Relaxed point defects in Al2SiN2C (Cmc21)

Each is one defect in a periodic cell, named by the atoms that it adds and removes. Nearby atoms may have rearranged, and its site needn't be the most stable one. Unless it was free, the lattice is the bulk crystal's, which may come from another functional.

N in place of one Al atom (Al23C12N25Si12, charge -6), loosely relaxed in r2SCAN:
72
Lattice="1.546 -8.0352 5.0223 1.546 -8.0352 -5.0223 9.2758 0 5.0223" pbc="T T T"
N 3.049 -8.869 -3.228
N 1.467 -6.203 -3.077
Al 3.068 -7.137 -2.467
N 5.523 -10.181 -1.463
C 3.11 -12.31 -0.714
N 3.042 -6.959 -0.661
C 1.463 -4.374 -0.688
C 4.673 -4.408 -0.671
N 6.177 -7.201 -0.575
N 7.785 -9.85 -0.418
Si 4.683 -11.276 -0.117
Si 3.076 -3.621 -0.113
Al 3.09 -14.144 0.042
Al 5.944 -9.043 0.009
Al 4.577 -6.285 0.004
Al 7.699 -6.259 0.019
Al 1.542 -6.242 0.008
Al 9.268 -8.921 0.104
N 4.332 -9.71 0.516
C 3.027 -3.763 1.697
C 6.157 -3.634 1.836
C 4.634 -11.829 1.909
C 7.721 -11.702 1.857
N 4.606 -6.197 1.948
N 7.711 -6.176 1.947
N 6.208 -14.263 1.965
N 9.282 -8.866 1.973
N 1.494 -6.207 1.961
N 6.257 -8.844 2.081
Al 3.108 -1.772 2.077
Al 4.533 -9.819 2.299
Al 7.716 -15.18 2.543
Si 3.079 -12.498 2.484
Si 6.158 -12.532 2.507
Si 9.26 -12.489 2.512
Al 7.742 -9.826 2.518
Al 6.151 -7.089 2.544
Si 1.518 -4.439 2.462
Si 4.583 -4.386 2.522
Si 7.707 -4.423 2.473
Al 10.856 -9.79 2.567
Al 3.062 -7.062 2.627
Al 9.24 -7.119 2.588
N 2.978 -8.844 2.707
Al 5.805 -1.843 2.698
C 7.714 -4.397 4.345
C 9.267 -12.456 4.367
N 7.734 -9.892 4.429
N 10.627 -9.908 4.394
N 6.16 -7.101 4.41
C 4.667 -4.411 4.393
N 10.831 -15.176 4.476
N 4.67 -9.914 4.503
N 9.22 -7.17 4.485
N 3.074 -6.996 4.546
N 9.157 -1.876 4.525
Al 3.047 -8.904 4.714
Al 6.202 -8.916 4.869
Si 7.722 -11.605 4.997
Si 10.827 -11.513 4.96
Si 6.173 -3.559 5.018
Si 9.232 -3.565 5.012
Al 9.256 -8.97 5.114
Al 4.638 -6.195 5.089
Al 7.693 -6.232 5.056
N 6.239 -8.741 6.682
C 10.802 -11.658 6.842
C 9.237 -3.641 6.862
N 9.177 -8.916 7.017
N 7.726 -6.188 6.99
Al 10.735 -9.817 7.598
Al 9.255 -7.157 7.596

N in place of one Al atom (Al23C12N25Si12, charge +1, atomic moments summing to 0.7 μB), loosely relaxed in r2SCAN:
72
Lattice="1.546 -8.0352 5.0223 1.546 -8.0352 -5.0223 9.2758 0 5.0223" pbc="T T T"
N 3.084 -8.892 -3.086
N 1.543 -6.22 -2.758
Al 3.085 -7.131 -2.43
C 3.089 -12.767 -0.698
C 4.615 -4.377 -0.673
C 1.538 -4.33 -0.656
N 4.605 -9.951 -0.562
N 7.764 -9.82 -0.552
N 6.251 -7.185 -0.554
N 3.15 -7.227 -0.529
N 3.091 -14.243 -0.392
Al 1.546 -6.249 -0.147
Si 4.661 -11.689 -0.017
Al 4.665 -6.244 0.02
Al 7.78 -6.201 0.043
Si 3.068 -3.548 -0.022
Al 3.098 -8.992 0.071
Al 6.179 -8.974 0.054
Al 9.337 -8.906 0.065
C 4.617 -11.712 1.83
C 7.72 -11.688 1.832
N 1.542 -6.209 1.807
C 3.088 -3.655 1.846
C 6.186 -3.655 1.834
N 6.166 -8.914 1.949
N 9.276 -8.896 1.947
N 6.174 -14.25 1.959
N 3.082 -8.911 1.973
N 4.634 -6.205 1.956
N 7.729 -6.226 1.959
N 4.631 -0.875 1.962
Al 3.049 -7.103 2.43
Si 1.54 -4.525 2.365
Si 3.086 -12.539 2.515
Si 6.17 -12.502 2.483
Si 9.258 -12.506 2.475
Al 4.626 -9.849 2.537
Al 7.722 -9.834 2.527
Al 10.823 -9.841 2.53
Si 4.643 -4.462 2.475
Si 7.729 -4.478 2.482
Al 3.078 -1.807 2.523
Al 6.182 -1.801 2.537
Al 7.73 -15.17 2.563
Al 6.166 -7.138 2.559
Al 9.277 -7.132 2.596
C 9.249 -12.433 4.335
C 4.661 -4.373 4.334
C 7.734 -4.391 4.347
N 11.115 -15.022 4.406
N 2.787 -6.974 4.407
N 10.857 -9.956 4.465
N 7.714 -9.872 4.466
N 4.597 -9.812 4.473
N 6.094 -7.167 4.465
N 9.221 -7.224 4.495
N 9.263 -1.83 4.46
Si 10.794 -11.702 5.003
Si 7.712 -11.609 4.992
Al 7.691 -6.252 5.04
Si 6.206 -3.557 4.996
Si 9.273 -3.571 5.002
Al 9.276 -8.995 5.08
Al 3.017 -8.909 5.079
Al 6.165 -8.942 5.083
Al 4.581 -6.18 5.066
C 10.828 -11.722 6.849
C 9.265 -3.658 6.871
N 9.281 -8.915 6.984
N 7.721 -6.213 6.976
Al 9.31 -7.108 7.449
Al 10.818 -9.865 7.554

N in place of one Al atom (Al23C12N25Si12, charge -1, atomic moments summing to 0.7 μB), loosely relaxed in r2SCAN:
72
Lattice="1.546 -8.0352 5.0223 1.546 -8.0352 -5.0223 9.2758 0 5.0223" pbc="T T T"
N 3.08 -8.87 -3.099
N 1.516 -6.214 -2.59
Al 3.074 -7.116 -2.424
C 3.245 -12.675 -0.748
N 4.633 -9.887 -0.573
N 7.72 -9.888 -0.559
N 6.136 -7.169 -0.565
C 1.55 -4.29 -0.646
N 3.121 -7.222 -0.518
Al 1.504 -6.247 -0.207
N 3.885 -13.824 -0.073
Si 4.701 -11.622 -0.034
Al 6.184 -8.943 0.037
Al 9.252 -8.903 0.031
Al 7.744 -6.286 -0.003
Al 4.622 -6.231 0.012
Si 3.079 -3.517 -0.028
Al 3.1 -8.983 0.064
C 4.628 -11.682 1.824
C 7.727 -11.696 1.825
N 1.497 -6.223 1.804
C 6.196 -3.652 1.819
C 3.099 -3.637 1.826
N 6.175 -8.899 1.943
N 9.271 -8.925 1.948
N 4.624 -6.187 1.932
N 7.704 -6.22 1.948
N 4.64 -0.863 1.95
N 6.165 -14.244 1.953
N 3.084 -8.906 1.963
Al 3.026 -7.087 2.414
Si 1.556 -4.541 2.375
Si 3.096 -12.526 2.526
Si 6.171 -12.497 2.472
Si 9.27 -12.519 2.471
Al 4.63 -9.828 2.535
Al 7.725 -9.842 2.518
Al 10.823 -9.842 2.517
Si 4.651 -4.451 2.464
Si 7.739 -4.486 2.467
Al 3.08 -1.788 2.512
Al 6.194 -1.797 2.535
Al 7.725 -15.156 2.567
Al 6.156 -7.119 2.555
Al 9.25 -7.147 2.558
C 9.273 -12.452 4.333
C 6.164 -12.399 4.336
N 2.972 -6.976 4.319
C 4.686 -4.362 4.32
C 7.756 -4.387 4.337
N 10.659 -15.294 4.366
N 10.875 -9.969 4.451
N 7.715 -9.882 4.451
N 4.602 -9.782 4.466
N 6.125 -7.153 4.456
N 9.191 -7.248 4.47
N 9.254 -1.808 4.459
Si 10.854 -11.738 4.992
Si 7.733 -11.618 4.98
Al 7.707 -6.253 5.037
Si 6.21 -3.571 4.981
Si 9.283 -3.543 5.004
Al 9.284 -9.003 5.066
Al 6.179 -8.923 5.071
Al 3.01 -8.836 5.051
Al 4.589 -6.172 5.054
C 10.844 -11.726 6.841
N 9.287 -8.941 6.942
N 7.705 -6.204 6.948
C 9.278 -3.657 6.871
Al 10.813 -9.858 7.548
Al 9.265 -7.143 7.582

N in place of one Al atom (Al23C12N25Si12, charge -3, atomic moments summing to 0.7 μB), loosely relaxed in r2SCAN:
72
Lattice="1.546 -8.0352 5.0223 1.546 -8.0352 -5.0223 9.2758 0 5.0223" pbc="T T T"
N 3.018 -8.859 -3.274
N 1.484 -6.221 -3.064
Al 3.071 -7.161 -2.439
N 4.72 -9.356 -0.99
C 3.038 -12.455 -0.688
C 1.481 -4.363 -0.654
C 4.655 -4.373 -0.651
N 7.68 -9.841 -0.561
N 3.074 -6.976 -0.629
N 6.23 -7.085 -0.541
Si 3.077 -3.567 -0.064
Al 3.058 -14.28 0.045
Al 1.56 -6.246 0.004
Al 4.598 -6.243 -0.001
Al 7.741 -6.196 0.034
Si 4.567 -11.79 0.086
Al 6.16 -8.854 0.065
Al 9.237 -8.944 0.063
N 4.559 -10.065 0.151
C 7.696 -11.681 1.838
C 3.062 -3.657 1.813
C 6.164 -3.629 1.841
C 4.616 -11.844 1.925
N 9.243 -8.888 1.943
N 1.522 -6.194 1.946
N 6.207 -14.265 1.959
N 6.225 -8.838 1.971
N 4.626 -6.181 1.95
N 7.717 -6.178 1.966
Al 4.596 -9.838 2.215
Al 3.025 -1.726 2.257
Si 3.043 -12.534 2.526
Si 6.176 -12.546 2.533
Si 9.257 -12.483 2.496
Al 7.721 -9.823 2.544
Al 10.84 -9.796 2.54
N 3.064 -8.886 2.473
Si 1.518 -4.457 2.475
Si 4.604 -4.445 2.477
Si 7.714 -4.437 2.484
Al 6.15 -1.772 2.517
Al 7.728 -15.171 2.586
Al 3.076 -7.095 2.568
Al 6.162 -7.089 2.566
Al 9.245 -7.132 2.578
C 4.604 -4.384 4.346
C 9.259 -12.419 4.353
N 10.703 -9.919 4.386
N 6.169 -7.144 4.449
C 7.682 -4.378 4.352
N 10.802 -15.211 4.457
N 4.683 -9.898 4.477
N 7.731 -9.853 4.459
N 9.243 -7.158 4.468
N 3.076 -7.051 4.481
N 9.161 -1.86 4.466
Al 3.069 -8.93 4.744
Si 7.726 -11.59 4.991
Si 10.806 -11.537 4.96
Al 6.185 -8.94 5.003
Si 9.228 -3.554 5.009
Si 6.132 -3.549 4.994
Al 9.324 -8.95 5.053
Al 4.631 -6.233 5.067
Al 7.712 -6.229 5.051
C 10.804 -11.68 6.846
N 6.214 -8.86 6.878
C 9.246 -3.642 6.862
N 9.253 -8.891 6.964
N 7.722 -6.195 6.98
Al 10.802 -9.828 7.546
Al 9.273 -7.122 7.577

N in place of one Al atom (Al23C12N25Si12, charge -5, atomic moments summing to 0.6 μB), loosely relaxed in r2SCAN:
72
Lattice="1.546 -8.0352 5.0223 1.546 -8.0352 -5.0223 9.2758 0 5.0223" pbc="T T T"
N 3.044 -8.863 -3.251
N 1.482 -6.188 -3.074
Al 3.071 -7.14 -2.466
N 5.374 -10.118 -1.383
C 3.097 -12.333 -0.724
N 3.057 -6.996 -0.651
C 1.474 -4.374 -0.69
N 6.164 -7.217 -0.553
N 7.755 -9.847 -0.444
Si 4.676 -11.351 -0.204
Si 3.082 -3.622 -0.109
Al 3.081 -14.157 0.04
Al 1.553 -6.251 0.001
Al 4.581 -6.277 -0.005
Al 7.694 -6.259 0.017
Al 5.965 -9.067 0.064
Al 9.254 -8.921 0.094
N 4.332 -9.896 0.616
C 3.043 -3.757 1.703
C 7.727 -11.688 1.843
C 6.147 -3.627 1.836
C 4.637 -11.789 1.915
N 4.611 -6.202 1.941
N 7.713 -6.172 1.945
N 6.203 -14.244 1.962
N 9.275 -8.861 1.965
N 1.494 -6.208 1.951
N 6.245 -8.843 2.066
Al 3.095 -1.767 2.081
Al 4.557 -9.789 2.435
Si 3.069 -12.483 2.478
Si 6.176 -12.514 2.496
Si 9.266 -12.487 2.506
Al 7.746 -9.818 2.523
Al 6.161 -7.084 2.546
Si 1.518 -4.446 2.45
Si 4.595 -4.435 2.487
Si 7.708 -4.421 2.469
Al 7.708 -15.175 2.559
Al 10.855 -9.787 2.554
Al 3.056 -7.053 2.628
Al 9.248 -7.11 2.582
N 2.984 -8.835 2.7
Al 5.873 -1.81 2.663
C 6.223 -12.437 4.343
C 7.714 -4.393 4.34
C 9.263 -12.451 4.362
N 7.736 -9.879 4.431
N 10.646 -9.904 4.385
N 6.163 -7.107 4.413
C 4.667 -4.411 4.359
N 10.824 -15.179 4.472
N 4.676 -9.905 4.507
N 9.227 -7.166 4.479
N 3.074 -6.99 4.541
N 9.15 -1.872 4.515
Al 3.034 -8.892 4.731
Al 6.212 -8.909 4.904
Si 7.726 -11.595 4.993
Si 10.826 -11.512 4.953
Si 6.174 -3.56 5
Si 9.235 -3.561 5.005
Al 9.274 -8.964 5.103
Al 4.638 -6.193 5.082
Al 7.698 -6.229 5.054
N 6.232 -8.749 6.715
C 10.8 -11.653 6.836
C 9.242 -3.639 6.854
N 9.177 -8.915 7.012
N 7.717 -6.188 6.99
Al 10.742 -9.814 7.591
Al 9.251 -7.149 7.592

N in place of one Si atom (Al24C12N25Si11, charge +1), loosely relaxed in r2SCAN:
72
Lattice="1.546 -8.0352 5.0223 1.546 -8.0352 -5.0223 9.2758 0 5.0223" pbc="T T T"
N 3.071 -8.917 -3.089
N 1.548 -6.189 -3.043
Al 3.085 -7.15 -2.475
C 3.083 -12.404 -0.724
N 4.632 -9.886 -0.651
N 7.736 -9.869 -0.555
N 3.085 -7.206 -0.578
N 6.163 -7.162 -0.579
C 1.802 -4.358 -0.57
C 4.366 -4.354 -0.574
Si 4.631 -11.593 -0.07
Al 3.073 -14.249 0.025
Al 3.087 -8.987 0.026
Al 6.171 -8.958 0.02
Al 1.558 -6.328 0.041
Al 4.613 -6.329 0.04
Al 7.707 -6.243 0.031
Al 9.281 -8.947 0.059
N 3.086 -4.053 0.088
C 3.083 -3.802 1.552
C 4.629 -11.641 1.802
C 6.192 -3.651 1.848
C 7.684 -11.706 1.865
N 3.074 -8.895 1.909
N 6.186 -8.889 1.905
N 1.525 -6.231 1.943
N 4.638 -6.233 1.944
N 4.637 -0.87 1.938
N 6.159 -14.227 1.966
N 9.267 -8.903 1.958
N 7.727 -6.202 1.959
Si 1.493 -4.503 2.435
Si 4.671 -4.504 2.434
Al 3.084 -1.816 2.404
Al 7.714 -15.162 2.545
Si 3.159 -12.489 2.482
Si 6.098 -12.492 2.476
Si 9.238 -12.51 2.495
Al 7.704 -9.828 2.522
Al 10.806 -9.833 2.537
Si 7.748 -4.471 2.491
Al 6.176 -1.794 2.537
Al 4.633 -9.782 2.579
Al 3.082 -7.146 2.58
Al 6.194 -7.14 2.576
Al 9.269 -7.124 2.558
C 4.625 -4.37 4.296
C 9.201 -12.42 4.361
N 4.633 -9.613 4.388
C 7.792 -4.367 4.358
N 10.808 -15.201 4.476
N 7.695 -9.864 4.462
N 10.792 -9.878 4.467
N 9.28 -7.164 4.46
N 3.054 -7.114 4.469
N 6.21 -7.107 4.47
N 9.296 -1.827 4.464
Si 7.664 -11.565 5.034
Si 10.797 -11.607 4.993
Al 3.118 -8.912 5.042
Al 6.144 -8.907 5.044
Al 4.628 -6.228 5.029
Si 6.19 -3.568 4.99
Si 9.325 -3.525 5.036
Al 9.252 -8.953 5.078
Al 7.744 -6.218 5.056
C 10.851 -11.705 6.887
C 9.246 -3.653 6.872
N 9.267 -8.91 6.977
N 7.722 -6.207 6.988
Al 10.83 -9.83 7.548
Al 9.253 -7.141 7.6

N in place of one Si atom (Al24C12N25Si11, charge +3), loosely relaxed in r2SCAN:
72
Lattice="1.546 -8.0352 5.0223 1.546 -8.0352 -5.0223 9.2758 0 5.0223" pbc="T T T"
N 3.077 -8.909 -3.076
N 1.548 -6.172 -3.015
Al 3.099 -7.13 -2.472
C 3.082 -12.416 -0.674
N 4.632 -9.89 -0.62
N 7.737 -9.863 -0.576
N 3.092 -7.175 -0.569
N 6.183 -7.186 -0.589
C 1.69 -4.327 -0.506
Al 3.082 -14.283 0.042
Si 4.633 -11.589 -0.049
Al 3.097 -8.964 0.043
Al 6.183 -8.959 0.028
Al 4.644 -6.313 0.03
Al 7.714 -6.254 0.019
Al 9.264 -8.928 0.061
Al 1.548 -6.374 0.075
N 2.591 -3.933 0.341
C 2.956 -3.771 1.587
C 4.653 -11.661 1.843
C 7.739 -11.678 1.784
C 6.178 -3.633 1.816
N 6.179 -14.245 1.919
N 3.087 -8.899 1.925
N 6.188 -8.893 1.907
N 4.618 -6.212 1.939
N 7.72 -6.196 1.943
N 4.637 -0.884 1.93
N 9.279 -8.889 1.953
N 1.516 -6.236 1.967
Si 3.133 -12.485 2.431
Si 6.203 -12.515 2.392
Si 4.699 -4.522 2.444
Al 7.72 -15.174 2.537
Si 9.236 -12.528 2.465
Al 7.721 -9.814 2.507
Al 10.81 -9.811 2.548
Si 1.399 -4.567 2.535
Si 7.732 -4.484 2.465
Al 6.181 -1.781 2.529
Al 3.085 -1.741 2.478
Al 4.653 -9.794 2.572
Al 3.084 -7.155 2.59
Al 6.192 -7.144 2.562
Al 9.261 -7.118 2.562
C 6.443 -12.548 4.239
C 9.264 -12.426 4.331
C 4.614 -4.374 4.283
C 7.744 -4.39 4.321
N 7.736 -9.835 4.443
N 4.651 -9.686 4.402
N 6.201 -7.134 4.449
N 10.817 -15.197 4.477
N 10.811 -9.866 4.474
N 9.278 -7.15 4.46
N 3.062 -7.148 4.473
N 9.276 -1.83 4.468
Si 6.177 -3.546 4.948
Si 10.81 -11.573 5.006
Si 7.761 -11.51 4.997
Al 6.166 -8.927 5.042
Al 4.633 -6.254 5.01
Al 7.726 -6.237 5.046
Si 9.149 -3.481 5.044
Al 3.12 -8.943 5.06
Al 9.267 -8.933 5.074
C 10.842 -11.69 6.889
C 9.251 -3.647 6.865
N 9.272 -8.909 6.969
N 7.723 -6.212 6.977
Al 10.828 -9.812 7.548
Al 9.239 -7.16 7.608

N in place of one Si atom (Al24C12N25Si11, charge -1), loosely relaxed in r2SCAN:
72
Lattice="1.546 -8.0352 5.0223 1.546 -8.0352 -5.0223 9.2758 0 5.0223" pbc="T T T"
N 3.078 -8.898 -3.104
N 1.553 -6.181 -3.067
Al 3.094 -7.135 -2.482
C 3.083 -12.398 -0.709
N 4.64 -9.887 -0.651
N 7.742 -9.86 -0.568
N 3.096 -7.211 -0.597
N 6.165 -7.171 -0.578
C 1.704 -4.379 -0.608
C 4.477 -4.386 -0.609
Si 4.642 -11.592 -0.062
Al 3.074 -14.237 0.02
Al 3.102 -8.971 0.012
Al 6.172 -8.954 0.012
Al 9.282 -8.933 0.049
Al 1.601 -6.244 0.028
Al 4.595 -6.249 0.024
Al 7.697 -6.232 0.016
N 3.09 -4.319 0.161
C 3.09 -3.803 1.622
C 7.713 -11.687 1.842
C 4.64 -11.645 1.809
C 6.18 -3.649 1.833
N 6.172 -14.222 1.942
N 3.082 -8.894 1.902
N 6.202 -8.894 1.902
N 9.279 -8.89 1.949
N 1.53 -6.239 1.949
N 4.654 -6.242 1.948
N 7.735 -6.195 1.947
N 4.65 -0.85 1.928
Al 3.093 -1.848 2.346
Si 1.535 -4.503 2.449
Si 4.644 -4.506 2.446
Al 7.716 -15.15 2.548
Si 3.148 -12.468 2.512
Si 6.128 -12.474 2.508
Si 9.262 -12.49 2.478
Al 7.72 -9.823 2.525
Al 10.826 -9.828 2.52
Si 7.745 -4.452 2.474
Al 6.174 -1.795 2.521
Al 4.641 -9.792 2.591
Al 3.093 -7.136 2.564
Al 6.197 -7.137 2.565
Al 9.285 -7.109 2.562
C 9.216 -12.41 4.346
C 4.642 -4.369 4.309
C 7.797 -4.353 4.341
N 4.645 -9.545 4.376
N 10.804 -15.188 4.464
N 10.807 -9.867 4.454
N 7.722 -9.838 4.458
N 9.301 -7.164 4.46
N 3.054 -7.094 4.457
N 6.236 -7.088 4.459
N 9.288 -1.792 4.456
Si 7.637 -11.574 4.997
Si 10.801 -11.599 4.983
Al 3.125 -8.896 5.029
Al 6.162 -8.892 5.033
Al 4.642 -6.222 5.022
Al 7.774 -6.203 5.041
Si 6.203 -3.563 4.982
Si 9.37 -3.526 4.998
Al 9.27 -8.938 5.069
C 10.842 -11.685 6.864
C 9.276 -3.645 6.856
N 9.271 -8.904 6.972
N 7.732 -6.195 6.977
Al 10.836 -9.823 7.546
Al 9.265 -7.131 7.585

N in place of one Si atom (Al24C12N25Si11, charge -3), loosely relaxed in r2SCAN:
72
Lattice="1.546 -8.0352 5.0223 1.546 -8.0352 -5.0223 9.2758 0 5.0223" pbc="T T T"
N 3.061 -8.897 -3.096
N 1.547 -6.178 -3.049
Al 3.086 -7.121 -2.479
C 3.093 -12.417 -0.665
N 4.63 -9.891 -0.654
N 7.72 -9.85 -0.594
N 3.063 -7.193 -0.595
N 6.147 -7.198 -0.551
C 1.546 -4.302 -0.6
Si 4.643 -11.608 -0.06
Al 3.058 -14.245 0.041
Al 6.154 -8.957 0.015
Al 3.112 -8.946 0.018
Al 7.661 -6.216 0.014
Al 4.509 -6.121 0.004
Al 9.245 -8.929 0.07
Al 1.606 -6.165 0.123
N 2.58 -4.56 0.46
C 3.005 -3.796 1.699
C 4.685 -11.669 1.799
C 7.76 -11.658 1.76
C 6.196 -3.655 1.8
N 6.162 -14.256 1.878
N 3.09 -8.909 1.916
N 6.193 -8.903 1.912
N 4.619 -6.229 1.944
N 4.633 -0.855 1.927
N 9.274 -8.88 1.968
N 7.73 -6.195 1.952
N 1.473 -6.296 2.059
Al 3.068 -1.871 2.346
Si 4.617 -4.471 2.399
Si 6.244 -12.5 2.471
Si 9.265 -12.485 2.489
Al 7.717 -9.835 2.526
Al 10.82 -9.84 2.533
Al 6.178 -7.131 2.541
Si 1.522 -4.524 2.487
Si 7.741 -4.45 2.468
Al 6.159 -1.806 2.5
Al 7.678 -15.142 2.584
Si 3.178 -12.444 2.555
Al 4.649 -9.843 2.612
Al 3.071 -7.146 2.581
Al 9.288 -7.093 2.596
C 6.492 -12.549 4.186
C 4.635 -4.362 4.276
C 7.733 -4.36 4.322
C 9.354 -12.391 4.354
N 4.63 -9.575 4.4
N 6.227 -7.113 4.437
N 10.772 -15.196 4.502
N 10.831 -9.858 4.47
N 7.756 -9.838 4.451
N 3.039 -7.117 4.466
N 9.299 -7.147 4.496
N 9.237 -1.781 4.47
Si 7.751 -11.62 4.94
Si 6.187 -3.555 4.941
Si 10.863 -11.598 5.016
Al 3.103 -8.92 5.042
Al 6.166 -8.927 5.033
Al 4.633 -6.234 4.995
Si 9.266 -3.537 4.995
Al 9.285 -8.927 5.073
Al 7.751 -6.205 5.05
C 10.852 -11.677 6.889
C 9.267 -3.656 6.857
N 9.26 -8.913 6.976
N 7.703 -6.204 6.993
Al 10.827 -9.824 7.563
Al 9.218 -7.156 7.632

N in place of one Si atom (Al24C12N25Si11, charge -5), loosely relaxed in r2SCAN:
72
Lattice="1.546 -8.0352 5.0223 1.546 -8.0352 -5.0223 9.2758 0 5.0223" pbc="T T T"
N 3.128 -8.935 -3.075
N 1.548 -6.201 -3.062
Al 3.105 -7.151 -2.483
C 3.127 -12.403 -0.661
N 7.733 -9.849 -0.567
N 3.022 -7.21 -0.612
N 6.174 -7.205 -0.559
C 1.511 -4.388 -0.63
N 4.604 -9.849 -0.539
Al 3.067 -14.25 0.034
Si 4.672 -11.574 -0.029
Al 6.157 -8.944 0.03
Al 7.651 -6.218 0.015
Al 3.096 -8.931 0.057
Al 9.257 -8.936 0.068
Al 1.562 -6.222 0.116
Al 4.358 -6.014 0.104
N 2.623 -4.652 0.352
C 2.947 -3.83 1.546
C 4.677 -11.674 1.831
C 7.776 -11.654 1.768
C 6.268 -3.66 1.76
N 6.145 -14.246 1.864
N 3.03 -8.927 1.943
N 6.219 -8.917 1.917
N 4.575 -6.343 1.927
N 7.741 -6.217 1.949
N 9.307 -8.893 1.968
N 1.452 -6.292 2.059
Al 3.242 -1.94 2.384
Si 3.167 -12.472 2.543
Si 6.251 -12.506 2.463
Si 9.275 -12.481 2.491
Al 7.732 -9.836 2.522
Al 10.868 -9.843 2.539
Al 6.128 -7.112 2.499
Si 1.534 -4.514 2.492
Si 7.738 -4.466 2.456
Si 4.563 -3.956 2.505
Al 5.999 -1.846 2.521
Al 7.667 -15.085 2.599
Al 4.639 -9.824 2.58
Al 3.077 -7.15 2.587
Al 9.285 -7.113 2.595
C 6.57 -12.594 4.156
C 9.392 -12.395 4.344
C 4.656 -4.378 4.347
C 7.741 -4.364 4.32
N 7.758 -9.846 4.433
N 4.648 -9.558 4.356
N 6.229 -7.095 4.393
N 10.781 -15.198 4.502
N 10.826 -9.861 4.479
N 9.271 -7.182 4.497
N 3.031 -7.141 4.482
N 9.252 -1.803 4.483
Si 7.781 -11.634 4.938
Si 10.882 -11.597 5.017
Al 6.173 -8.89 4.996
Al 4.637 -6.24 4.969
Al 7.732 -6.21 5.042
Si 6.194 -3.556 4.959
Si 9.278 -3.561 5
Al 9.263 -8.954 5.105
Al 3.135 -8.949 5.065
C 10.859 -11.693 6.886
N 6.195 -8.744 6.863
C 9.273 -3.659 6.86
N 9.216 -8.929 7.001
N 7.707 -6.18 6.983
Al 10.784 -9.84 7.575
Al 9.198 -7.168 7.631

N in place of one Si atom (Al24C12N25Si11, charge -7), loosely relaxed in r2SCAN:
72
Lattice="1.546 -8.0352 5.0223 1.546 -8.0352 -5.0223 9.2758 0 5.0223" pbc="T T T"
N 3.099 -8.788 -3.178
N 1.529 -6.187 -3.093
Al 3.096 -7.096 -2.513
N 3.018 -7.238 -0.662
C 3.126 -12.383 -0.571
N 7.744 -9.876 -0.563
N 6.304 -7.262 -0.593
C 1.466 -4.482 -0.647
N 4.663 -9.795 -0.393
Al 3.076 -14.241 -0.021
Si 4.68 -11.542 0.012
Al 7.683 -6.225 0.003
Al 3.114 -8.92 0.09
Al 6.212 -8.928 0.079
Al 9.277 -8.948 0.07
Al 1.523 -6.299 0.139
Al 4.202 -5.93 0.127
N 2.659 -4.752 0.231
C 2.945 -3.934 1.36
N 6.163 -14.237 1.845
C 7.786 -11.656 1.782
C 6.206 -3.657 1.79
C 4.684 -11.699 1.889
N 1.458 -6.57 1.931
N 4.57 -6.444 1.872
N 7.729 -6.209 1.943
N 3.051 -8.994 1.961
N 6.275 -8.928 1.955
N 9.328 -8.888 1.966
Si 3.13 -12.489 2.534
Si 6.275 -12.521 2.475
Si 9.304 -12.478 2.499
Al 7.783 -9.844 2.541
Al 3.041 -7.176 2.542
Al 6.122 -7.128 2.494
Si 7.698 -4.465 2.472
Si 4.434 -3.921 2.486
Al 3.081 -1.904 2.484
Al 5.992 -1.832 2.525
Al 7.678 -15.091 2.61
Al 4.661 -9.83 2.566
Al 10.989 -9.83 2.567
Al 9.28 -7.117 2.573
Si 1.65 -3.807 2.65
C 6.66 -12.679 4.143
N 4.647 -9.551 4.329
C 7.734 -4.376 4.331
C 9.416 -12.389 4.367
N 3.044 -7.113 4.436
N 6.222 -7.104 4.4
C 4.653 -4.37 4.358
N 10.808 -15.211 4.494
N 7.75 -9.87 4.451
N 10.823 -9.84 4.524
N 9.222 -7.216 4.457
N 9.262 -1.814 4.462
Al 4.633 -6.23 4.949
Si 7.789 -11.657 4.959
Al 3.138 -8.912 5.013
Al 6.15 -8.91 5.021
Al 7.729 -6.221 5.046
Si 6.191 -3.572 4.972
Si 9.288 -3.579 5.018
Si 10.887 -11.579 5.06
Al 9.251 -8.962 5.118
C 9.229 -3.613 6.848
C 10.818 -11.691 6.913
N 6.163 -8.766 6.89
N 9.165 -8.977 7.008
N 7.711 -6.185 6.978
Al 10.772 -9.836 7.569
Al 9.22 -7.19 7.607
